Relaxed structures: Pnma LaGaO3(100) on P-43m Cu3VSe4(110)

1 cell of LaGaO3(100) on 1 of Cu3VSe4(110), with [001] along [001]; the film is strained by +0.9% and +0.7% in the plane and −0.5% along its normal. The learned potential PET-MAD placed the film on the substrate, for up to three pairs of terminations. DFT then relaxed up to 6 Å on each side of the interface, with the rest of the substrate held and the rest of the film rigid, and the same atoms of each slab alone.

The interface (18 Cu, 14 Ga, 14 La, 42 O, 24 Se and 6 V atoms), relaxed in r2SCAN+rVV10:
118
Lattice="5.5464 0 0 0 7.8438 0 0 0 57.6" pbc="T T F"
Se 4.11 0.018 7.242
Cu 3.091 2.006 7.703
Cu 5.542 0.001 9.15
Se 1.463 5.954 9.1
Se 1.378 1.976 9.226
V 2.76 7.822 9.177
Cu 2.793 1.952 11.146
Cu 2.732 5.874 11.114
Se 4.127 7.818 11.085
Se 4.128 3.928 11.18
Se 1.415 2.002 13.096
Cu 0 3.922 13.096
V 2.773 3.922 13.096
Se 1.415 5.842 13.096
Se 4.131 3.922 15.017
Se 4.131 0 15.098
Cu 2.773 1.961 15.057
Cu 2.773 5.883 15.057
Cu 0 0 17.018
V 2.773 0 17.018
Se 1.415 1.92 17.018
Se 1.415 5.923 17.018
Se 4.131 0 18.939
Cu 2.773 1.961 18.979
Se 4.131 3.922 19.02
Cu 2.773 5.883 18.979
Se 1.415 2.002 20.94
Cu 0 3.922 20.94
V 2.773 3.922 20.94
Se 1.415 5.842 20.94
Se 4.131 0 22.942
Cu 2.773 1.961 22.901
Se 4.131 3.922 22.86
Cu 2.773 5.883 22.901
Cu 0 0 24.862
V 2.773 0 24.862
Se 1.415 1.92 24.862
Se 1.415 5.923 24.862
Cu 2.84 5.842 26.747
Se 4.116 3.841 26.817
Se 4.135 7.834 26.779
Cu 2.713 1.909 26.883
Se 1.352 5.816 28.593
Cu 0.035 3.83 28.68
V 2.78 3.964 28.76
Se 1.539 2.013 28.962
Se 4.207 4.219 30.599
Cu 2.427 5.887 30.635
O 1.742 7.256 31.845
O 1.478 3.872 32.072
La 0.533 1.791 32.525
O 2.794 1.693 33.074
Ga 3.062 3.731 33.101
Ga 3.069 7.538 33.144
La 0.403 5.618 33.191
O 3.536 5.632 33.308
O 4.802 0.087 33.925
O 4.775 3.325 34.016
O 1.986 3.869 34.704
O 1.942 7.371 34.657
La 3.158 1.725 35.581
Ga 0.355 3.635 35.726
O 0.005 5.633 35.666
Ga 0.355 7.624 35.722
O 0.696 1.703 35.845
La 3.1 5.626 35.924
O 4.33 0.002 36.878
O 4.333 3.418 36.897
O 1.541 3.938 37.316
O 1.551 7.317 37.301
La 0.326 1.708 38.357
O 3.496 5.63 38.423
O 2.747 1.709 38.52
Ga 3.123 3.67 38.472
Ga 3.121 7.591 38.471
La 0.371 5.631 38.586
O 4.664 0.018 39.68
O 4.667 3.399 39.68
O 1.894 3.94 39.996
O 1.891 7.32 39.993
La 3.145 1.708 41.088
Ga 0.348 3.669 41.202
O 5.521 5.63 41.155
Ga 0.349 7.591 41.203
O 0.723 1.708 41.25
La 3.099 5.631 41.317
O 4.352 0.018 42.411
O 4.351 3.398 42.411
O 1.577 3.939 42.727
O 1.58 7.321 42.724
La 0.326 1.708 43.82
Ga 3.123 3.67 43.934
O 3.496 5.63 43.886
Ga 3.121 7.591 43.934
O 2.747 1.709 43.983
La 0.371 5.631 44.049
O 4.664 0.018 45.143
O 4.667 3.399 45.143
O 1.872 3.953 45.465
O 1.869 7.306 45.463
La 3.126 1.709 46.502
O 0.712 1.708 46.696
Ga 0.355 3.659 46.692
O 0.004 5.631 46.715
Ga 0.354 7.603 46.693
La 3.042 5.63 46.837
O 4.296 0.019 47.751
O 4.298 3.393 47.752
O 1.566 3.896 48.318
O 1.568 7.365 48.32
La 0.279 1.711 49.335
Ga 3.261 3.589 49.336
O 3.313 5.627 49.321
Ga 3.26 7.674 49.336
O 2.706 1.71 49.496
La 0.166 5.632 49.54
O 4.84 3.58 50.381
O 4.837 7.679 50.38

The strained slab of Pnma LaGaO3(100) alone (14 Ga, 14 La and 42 O atoms), relaxed in r2SCAN+rVV10:
70
Lattice="5.5464 0 0 0 7.8438 0 0 0 32" pbc="T T F"
O 1.392 3.763 6.838
O 1.391 7.505 6.838
La 0.489 1.712 7.652
O 3.503 5.634 7.728
O 2.916 1.712 7.876
Ga 2.965 3.75 7.873
La 0.385 5.634 7.873
Ga 2.964 7.518 7.873
O 4.661 3.45 8.867
O 4.661 7.818 8.869
O 1.932 3.941 9.465
O 1.931 7.326 9.465
La 3.174 1.712 10.37
O 0.669 1.712 10.484
Ga 0.329 3.682 10.52
O 5.517 5.634 10.499
Ga 0.328 7.586 10.519
La 3.109 5.634 10.705
O 4.339 0.028 11.711
O 4.339 3.395 11.71
O 1.539 3.929 12.093
O 1.539 7.34 12.091
La 0.311 1.712 13.147
O 3.481 5.634 13.213
O 2.733 1.713 13.31
Ga 3.108 3.674 13.261
Ga 3.106 7.595 13.261
La 0.357 5.635 13.376
O 4.649 0.022 14.47
O 4.652 3.403 14.47
O 1.879 3.944 14.785
O 1.876 7.324 14.783
La 3.13 1.712 15.878
O 5.506 5.634 15.945
O 0.708 1.712 16.04
Ga 0.334 3.673 15.992
Ga 0.334 7.595 15.993
La 3.084 5.635 16.107
O 4.338 0.022 17.201
O 4.337 3.402 17.201
O 1.562 3.943 17.517
O 1.565 7.325 17.514
La 0.311 1.712 18.61
Ga 3.108 3.674 18.724
O 3.481 5.634 18.676
Ga 3.106 7.595 18.724
O 2.733 1.713 18.773
La 0.357 5.635 18.838
O 4.649 0.022 19.933
O 4.652 3.403 19.932
O 1.858 3.957 20.255
O 1.855 7.31 20.253
La 3.111 1.713 21.292
O 0.698 1.712 21.486
Ga 0.34 3.663 21.482
O 5.536 5.635 21.504
Ga 0.339 7.607 21.482
La 3.028 5.634 21.626
O 4.282 0.023 22.541
O 4.283 3.397 22.541
O 1.551 3.9 23.107
O 1.553 7.369 23.11
La 0.265 1.715 24.124
Ga 3.247 3.593 24.126
O 3.299 5.631 24.111
Ga 3.245 7.678 24.126
O 2.691 1.714 24.286
La 0.151 5.636 24.33
O 4.825 3.584 25.171
O 4.822 7.683 25.17

The interface (18 Cu, 14 Ga, 14 La, 42 O, 24 Se and 6 V atoms), relaxed in r2SCAN+rVV10:
118
Lattice="5.5464 0 0 0 7.8438 0 0 0 56" pbc="T T F"
Se 4.11 0.018 6.511
Cu 3.091 2.006 6.972
Cu 5.542 0.001 8.418
Se 1.463 5.954 8.368
V 2.76 7.822 8.446
Se 1.378 1.976 8.494
Cu 2.793 1.952 10.414
Se 4.128 3.928 10.449
Cu 2.732 5.874 10.383
Se 4.127 7.818 10.354
Se 1.415 2.002 12.365
Cu 0 3.922 12.365
V 2.773 3.922 12.365
Se 1.415 5.842 12.365
Cu 2.773 1.961 14.326
Se 4.131 3.922 14.285
Cu 2.773 5.883 14.326
Se 4.131 0 14.367
Cu 0 0 16.287
V 2.773 0 16.287
Se 1.415 1.92 16.287
Se 1.415 5.923 16.287
Se 4.131 0 18.207
Cu 2.773 1.961 18.248
Cu 2.773 5.883 18.248
Se 4.131 3.922 18.288
Se 1.415 2.002 20.209
Cu 0 3.922 20.209
V 2.773 3.922 20.209
Se 1.415 5.842 20.209
Se 4.131 3.922 22.129
Se 4.131 0 22.21
Cu 2.773 1.961 22.17
Cu 2.773 5.883 22.17
Cu 0 0 24.131
V 2.773 0 24.131
Se 1.415 1.92 24.131
Se 1.415 5.923 24.131
Se 4.141 0.015 26.046
Cu 2.798 1.978 26.048
Se 4.137 3.967 26.047
Cu 2.761 5.923 26.117
Cu 0.07 3.947 27.918
Se 1.452 2.019 27.988
V 2.782 3.869 27.971
Se 1.562 5.889 28.212
Cu 3.435 5.877 29.645
Se 4.159 3.575 29.773
O 4.417 6.974 30.881
O 1.134 3.143 31.217
La 0.039 1.344 32.04
La 0.169 5.204 32.06
O 3.167 1.279 32.19
Ga 2.742 3.206 32.159
O 2.604 5.211 32.239
Ga 3.029 7.164 32.162
O 1.32 7.37 33.103
O 4.498 3.424 33.173
O 4.152 6.938 33.635
O 1.802 3.018 33.826
O 5.379 1.251 34.753
Ga 0.162 3.189 34.811
O 0.469 5.181 34.78
La 2.933 5.155 34.783
Ga 0.125 7.147 34.791
La 2.94 1.226 34.874
O 4.143 3.438 35.984
O 1.56 7.365 36.128
O 4.329 6.823 36.187
O 1.332 2.952 36.41
La 0.149 5.141 37.426
O 3.319 1.22 37.492
Ga 2.946 3.18 37.541
Ga 2.944 7.103 37.541
O 2.57 5.141 37.589
La 0.195 1.219 37.655
O 4.49 3.45 38.749
O 4.487 6.832 38.749
O 1.717 2.91 39.065
O 1.714 7.373 39.062
O 5.344 1.219 40.225
La 2.968 5.141 40.158
Ga 0.171 3.181 40.271
O 0.546 5.142 40.32
Ga 0.172 7.102 40.273
La 2.922 1.219 40.387
O 4.174 3.451 41.481
O 4.175 6.831 41.48
O 1.399 2.91 41.796
O 1.403 7.372 41.794
La 0.149 5.141 42.889
O 3.319 1.22 42.955
Ga 2.946 3.18 43.004
Ga 2.944 7.103 43.003
La 0.195 1.219 43.118
O 2.57 5.141 43.052
O 4.49 3.45 44.212
O 4.487 6.832 44.212
O 1.651 7.397 44.405
O 1.723 2.869 44.569
Ga 0.156 3.178 45.702
La 2.991 5.226 45.689
Ga 0.205 7.058 45.723
La 2.924 1.193 45.847
O 5.415 1.229 45.775
O 0.572 5.065 45.778
O 4.119 3.367 46.828
O 1.687 7.274 46.91
O 4.44 6.812 47.094
O 1.441 2.94 47.586
La 0.116 5.075 48.424
La 0.009 1.128 48.495
Ga 3.106 3.239 48.454
O 2.754 5.184 48.524
O 3.19 0.982 48.559
Ga 2.534 7.062 48.564
O 4.642 3.206 49.471
O 0.895 7.079 49.509

The strained slab of Pnma LaGaO3(100) alone (14 Ga, 14 La and 42 O atoms), relaxed in r2SCAN+rVV10:
70
Lattice="5.5464 0 0 0 7.8438 0 0 0 32" pbc="T T F"
O 1.176 3.177 6.839
O 4.798 7.115 6.797
La 0.141 1.312 7.798
O 3.147 1.274 7.806
La 0.235 5.248 7.772
O 2.714 5.263 7.802
Ga 3.195 7.162 7.81
Ga 2.738 3.213 7.863
O 4.476 3.422 8.798
O 1.424 7.354 8.954
O 4.144 6.976 9.409
O 1.784 3.034 9.501
O 5.379 1.276 10.48
Ga 0.159 3.2 10.53
O 0.464 5.167 10.484
La 2.936 5.191 10.485
Ga 0.148 7.153 10.513
La 2.936 1.206 10.57
O 4.135 3.462 11.679
O 4.339 6.822 11.911
O 1.555 7.363 11.871
O 1.339 2.956 12.118
La 0.151 5.147 13.141
O 3.321 1.225 13.207
Ga 2.948 3.185 13.256
O 2.573 5.146 13.304
Ga 2.946 7.108 13.255
La 0.197 1.225 13.37
O 4.492 3.456 14.464
O 4.489 6.837 14.464
O 1.719 2.915 14.78
O 1.716 7.379 14.777
O 5.346 1.225 15.939
La 2.97 5.147 15.872
Ga 0.174 3.186 15.986
O 0.548 5.147 16.034
Ga 0.174 7.107 15.987
La 2.924 1.224 16.101
O 4.176 3.457 17.195
O 4.178 6.837 17.195
O 1.402 2.916 17.511
O 1.405 7.378 17.509
La 0.151 5.147 18.604
O 3.321 1.225 18.67
Ga 2.948 3.185 18.718
Ga 2.946 7.108 18.718
La 0.197 1.225 18.833
O 2.573 5.146 18.767
O 4.492 3.456 19.927
O 4.489 6.837 19.927
O 1.654 7.402 20.12
O 1.725 2.874 20.284
Ga 0.158 3.183 21.417
La 2.993 5.231 21.404
Ga 0.208 7.063 21.438
O 5.417 1.234 21.49
O 0.574 5.071 21.493
La 2.926 1.198 21.562
O 4.122 3.373 22.543
O 1.689 7.28 22.625
O 4.442 6.817 22.809
O 1.443 2.946 23.301
La 0.118 5.08 24.138
La 0.012 1.133 24.21
Ga 3.109 3.244 24.169
O 2.756 5.189 24.238
O 3.192 0.987 24.273
Ga 2.537 7.067 24.279
O 4.644 3.212 25.186
O 0.897 7.084 25.224
